Relaxed structures: P-3m1 La2O2Se(0001) on P63/mmc MoS2(0001)

7 cells of La2O2Se(0001) on 12 of MoS2(0001), with [5-4-10] along [1-100]; the film is strained by +2.0% and +2.0% in the plane and −1.6% along its normal. The learned potential PET-MAD placed the film on the substrate, for up to three pairs of terminations. DFT then relaxed up to 6 Å on each side of the interface, with the rest of the substrate held and the rest of the film rigid, and the same atoms of each slab alone.

The interface (42 La, 48 Mo, 42 O, 96 S and 21 Se atoms), relaxed in r2SCAN+rVV10:
249
Lattice="0 10.9977 0 -9.5243 -5.4989 0 0 0 57.6" pbc="T T F"
S -7.938 -4.581 6.998
S -6.351 -1.832 6.998
S -3.176 -1.832 6.998
S -7.938 0.918 6.998
S -4.763 0.918 6.998
S -1.589 0.918 6.998
S -6.351 3.667 6.998
S -3.176 3.667 6.998
S -0.001 3.667 6.998
S -4.763 6.417 6.998
S -1.589 6.417 6.998
S -0.001 9.166 6.998
Mo -6.352 -3.666 8.554
Mo -7.939 -0.916 8.554
Mo -4.764 -0.916 8.554
Mo -1.59 -0.916 8.554
Mo -6.352 1.833 8.554
Mo -3.177 1.833 8.554
Mo -0.002 1.833 8.554
Mo -7.939 4.583 8.554
Mo -4.764 4.583 8.554
Mo -1.59 4.583 8.554
Mo -3.177 7.332 8.554
Mo -0.002 7.332 8.554
S -7.939 -4.58 10.109
S -6.352 -1.831 10.109
S -3.177 -1.831 10.109
S -7.939 0.918 10.109
S -4.764 0.918 10.109
S -1.589 0.918 10.109
S -6.352 3.668 10.109
S -3.177 3.668 10.109
S -0.002 3.668 10.109
S -4.764 6.417 10.109
S -1.589 6.417 10.109
S -0.002 9.167 10.109
S -6.349 -3.666 13.159
S -7.937 -0.916 13.159
S -4.762 -0.916 13.159
S -1.587 -0.917 13.159
S -6.349 1.833 13.159
S -3.175 1.833 13.159
S 0 1.833 13.159
S -7.937 4.582 13.159
S -4.762 4.582 13.159
S -1.587 4.582 13.159
S -3.175 7.332 13.159
S 0 7.332 13.159
Mo -7.937 -4.582 14.715
Mo -6.349 -1.833 14.715
Mo -3.175 -1.833 14.715
Mo -7.937 0.917 14.715
Mo -4.762 0.916 14.715
Mo -1.587 0.916 14.715
Mo -6.349 3.666 14.715
Mo -3.175 3.666 14.715
Mo 0 3.666 14.715
Mo -4.762 6.415 14.715
Mo -1.587 6.415 14.715
Mo 0 9.165 14.715
S -6.349 -3.666 16.271
S -7.937 -0.916 16.271
S -4.762 -0.916 16.271
S -1.587 -0.917 16.271
S -6.349 1.833 16.271
S -3.175 1.833 16.271
S 0 1.833 16.271
S -7.937 4.582 16.271
S -4.762 4.582 16.271
S -1.587 4.582 16.271
S -3.175 7.332 16.271
S 0 7.332 16.271
S -7.937 -4.582 19.36
S -6.349 -1.833 19.36
S -3.175 -1.833 19.36
S -7.937 0.917 19.36
S -4.762 0.916 19.36
S -1.587 0.916 19.36
S -6.349 3.666 19.36
S -3.175 3.666 19.36
S 0 3.666 19.36
S -4.762 6.415 19.36
S -1.587 6.415 19.36
S 0 9.165 19.36
Mo -6.349 -3.666 20.916
Mo -7.937 -0.916 20.916
Mo -4.762 -0.916 20.916
Mo -1.587 -0.917 20.916
Mo -6.349 1.833 20.916
Mo -3.175 1.833 20.916
Mo 0 1.833 20.916
Mo -7.937 4.582 20.916
Mo -4.762 4.582 20.916
Mo -1.587 4.582 20.916
Mo -3.175 7.332 20.916
Mo 0 7.332 20.916
S -7.937 -4.582 22.472
S -6.349 -1.833 22.472
S -3.175 -1.833 22.472
S -7.937 0.917 22.472
S -4.762 0.916 22.472
S -1.587 0.916 22.472
S -6.349 3.666 22.472
S -3.175 3.666 22.472
S 0 3.666 22.472
S -4.762 6.415 22.472
S -1.587 6.415 22.472
S 0 9.165 22.472
S -6.372 -3.665 25.538
S -4.764 -0.9 25.532
S -3.171 7.315 25.519
S -7.954 -0.905 25.573
S -9.518 1.827 25.579
S -6.356 1.835 25.592
S -3.17 1.831 25.579
S -0.005 1.837 25.583
S -7.938 4.579 25.588
S -4.773 4.559 25.565
S -1.592 4.566 25.575
S -1.566 10.087 25.555
Mo -7.939 -4.574 27.13
Mo -6.344 -1.829 27.089
Mo -7.939 0.911 27.148
Mo -4.754 0.909 27.127
Mo -1.587 0.909 27.135
Mo -6.353 3.669 27.149
Mo -3.182 3.664 27.135
Mo -0.003 3.666 27.141
Mo -4.771 6.421 27.076
Mo -1.602 6.408 27.109
Mo -3.175 9.154 27.066
Mo -0.007 9.158 27.136
S -4.74 -0.943 28.644
S -3.199 7.334 28.628
S -6.335 -3.645 28.651
S -7.918 -0.935 28.688
S -6.337 1.824 28.697
S -3.169 1.826 28.698
S -0.002 1.834 28.704
S -7.948 4.594 28.696
S -4.762 4.616 28.678
S -1.601 4.586 28.695
S -0.027 7.317 28.689
S -1.616 10.057 28.67
O -9.469 -1.303 31.481
O -5.463 -0.497 31.486
O -1.327 0.29 31.484
O -8.114 2.634 31.47
O -4.041 3.411 31.48
O -6.751 6.48 31.483
O -2.628 7.378 31.496
La -7.234 -2.066 31.973
La -3.111 -1.297 31.982
La -5.864 1.84 31.981
La -1.769 2.621 31.958
La -8.561 4.978 31.975
La -4.504 5.738 31.981
La -0.404 6.564 31.976
Se -9.026 -3.655 33.995
Se -7.672 0.267 34.002
Se -3.582 1.052 33.994
Se -6.303 4.197 34.004
Se -2.226 4.981 33.993
Se -4.946 8.126 33.981
Se -0.866 8.916 33.999
La -9.483 -1.303 36.023
La -5.398 -0.517 36.023
La -1.317 0.272 36.023
La -8.121 2.626 36.026
La -4.037 3.41 36.024
La -6.76 6.557 36.023
La -2.68 7.338 36.022
O -7.214 -2.087 36.637
O -3.132 -1.301 36.637
O -5.853 1.841 36.637
O -1.772 2.626 36.637
O -8.575 4.983 36.637
O -4.493 5.769 36.637
O -0.411 6.554 36.637
O -9.48 -1.301 38.381
O -5.399 -0.516 38.381
O -1.317 0.27 38.381
O -8.12 2.626 38.381
O -4.038 3.412 38.381
O -6.759 6.554 38.381
O -2.677 7.34 38.381
La -7.213 -2.087 38.998
La -3.131 -1.301 38.998
La -5.853 1.841 38.998
La -1.771 2.626 38.998
La -8.574 4.983 38.998
La -4.492 5.769 38.998
La -0.41 6.554 38.998
Se -9.028 -3.659 41.028
Se -7.668 0.269 41.028
Se -3.586 1.055 41.028
Se -6.307 4.197 41.028
Se -2.225 4.982 41.028
Se -4.946 8.124 41.028
Se -0.864 8.91 41.028
La -9.482 -1.302 43.058
La -5.4 -0.516 43.058
La -1.318 0.269 43.058
La -8.121 2.626 43.058
La -4.039 3.412 43.058
La -6.76 6.554 43.058
La -2.679 7.339 43.058
O -7.214 -2.087 43.675
O -3.132 -1.301 43.675
O -5.853 1.841 43.675
O -1.772 2.626 43.675
O -8.575 4.983 43.675
O -4.493 5.769 43.675
O -0.411 6.554 43.675
O -9.48 -1.301 45.419
O -5.399 -0.516 45.419
O -1.317 0.27 45.419
O -8.12 2.626 45.419
O -4.038 3.412 45.419
O -6.759 6.554 45.419
O -2.677 7.34 45.419
La -7.213 -2.087 46.035
La -3.131 -1.301 46.035
La -5.853 1.841 46.035
La -1.771 2.626 46.035
La -8.574 4.983 46.035
La -4.492 5.769 46.035
La -0.41 6.554 46.035
Se -9.03 -3.656 48.08
Se -7.669 0.271 48.08
Se -3.587 1.057 48.08
Se -6.309 4.199 48.08
Se -2.227 4.985 48.08
Se -4.948 8.127 48.08
Se -0.866 8.912 48.08
La -9.478 -1.299 50.128
La -5.396 -0.513 50.128
La -1.315 0.272 50.128
La -8.118 2.629 50.128
La -4.036 3.415 50.128
La -6.757 6.557 50.128
La -2.675 7.343 50.128
O -7.211 -2.086 50.647
O -3.129 -1.3 50.647
O -5.85 1.842 50.647
O -1.768 2.627 50.647
O -8.571 4.984 50.647
O -4.489 5.77 50.647
O -0.407 6.555 50.647

The strained slab of P-3m1 La2O2Se(0001) alone (42 La, 42 O and 21 Se atoms), relaxed in r2SCAN+rVV10:
105
Lattice="0 10.9977 0 -9.5243 -5.4989 0 0 0 33.6" pbc="T T F"
O -9.483 -1.306 7.203
O -5.404 -0.519 7.203
O -1.319 0.265 7.203
O -8.121 2.625 7.203
O -4.038 3.406 7.204
O -6.756 6.55 7.203
O -2.676 7.338 7.204
La -7.213 -2.09 7.732
La -3.129 -1.305 7.732
La -5.853 1.836 7.732
La -1.771 2.622 7.731
La -8.573 4.978 7.732
La -4.494 5.765 7.732
La -0.412 6.551 7.732
Se -9.026 -3.661 9.761
Se -7.667 0.267 9.761
Se -3.585 1.052 9.761
Se -6.306 4.195 9.761
Se -2.224 4.981 9.761
Se -4.945 8.123 9.761
Se -0.863 8.908 9.761
La -9.478 -1.302 11.789
La -5.397 -0.518 11.789
La -1.315 0.27 11.789
La -8.118 2.625 11.79
La -4.036 3.41 11.789
La -6.757 6.552 11.789
La -2.675 7.339 11.789
O -7.212 -2.09 12.408
O -3.13 -1.304 12.408
O -5.851 1.838 12.408
O -1.769 2.624 12.408
O -8.572 4.98 12.408
O -4.49 5.766 12.408
O -0.409 6.551 12.408
O -9.478 -1.304 14.152
O -5.396 -0.519 14.152
O -1.314 0.267 14.152
O -8.117 2.624 14.152
O -4.036 3.409 14.152
O -6.757 6.551 14.152
O -2.675 7.337 14.152
La -7.211 -2.09 14.769
La -3.129 -1.304 14.769
La -5.85 1.838 14.769
La -1.768 2.624 14.769
La -8.572 4.98 14.769
La -4.49 5.766 14.769
La -0.408 6.551 14.769
Se -9.026 -3.662 16.799
Se -7.665 0.266 16.799
Se -3.583 1.052 16.799
Se -6.304 4.194 16.799
Se -2.223 4.98 16.799
Se -4.944 8.122 16.799
Se -0.862 8.907 16.799
La -9.479 -1.304 18.829
La -5.397 -0.519 18.829
La -1.315 0.267 18.829
La -8.119 2.623 18.829
La -4.037 3.409 18.829
La -6.758 6.551 18.829
La -2.676 7.337 18.829
O -7.212 -2.09 19.446
O -3.13 -1.304 19.446
O -5.851 1.838 19.446
O -1.769 2.624 19.446
O -8.572 4.98 19.446
O -4.49 5.766 19.446
O -0.409 6.551 19.446
O -9.478 -1.304 21.19
O -5.396 -0.519 21.19
O -1.314 0.267 21.19
O -8.117 2.624 21.19
O -4.036 3.409 21.19
O -6.757 6.551 21.19
O -2.675 7.337 21.19
La -7.211 -2.09 21.807
La -3.129 -1.304 21.807
La -5.85 1.838 21.807
La -1.768 2.624 21.807
La -8.572 4.98 21.807
La -4.49 5.766 21.807
La -0.408 6.551 21.807
Se -9.027 -3.659 23.851
Se -7.667 0.269 23.851
Se -3.585 1.054 23.851
Se -6.306 4.196 23.851
Se -2.224 4.982 23.851
Se -4.946 8.124 23.851
Se -0.864 8.91 23.851
La -9.476 -1.301 25.899
La -5.394 -0.516 25.899
La -1.312 0.27 25.899
La -8.115 2.626 25.899
La -4.034 3.412 25.899
La -6.755 6.554 25.899
La -2.673 7.34 25.899
O -7.208 -2.088 26.418
O -3.126 -1.303 26.418
O -5.848 1.839 26.418
O -1.766 2.625 26.418
O -8.569 4.981 26.418
O -4.487 5.767 26.418
O -0.405 6.553 26.418
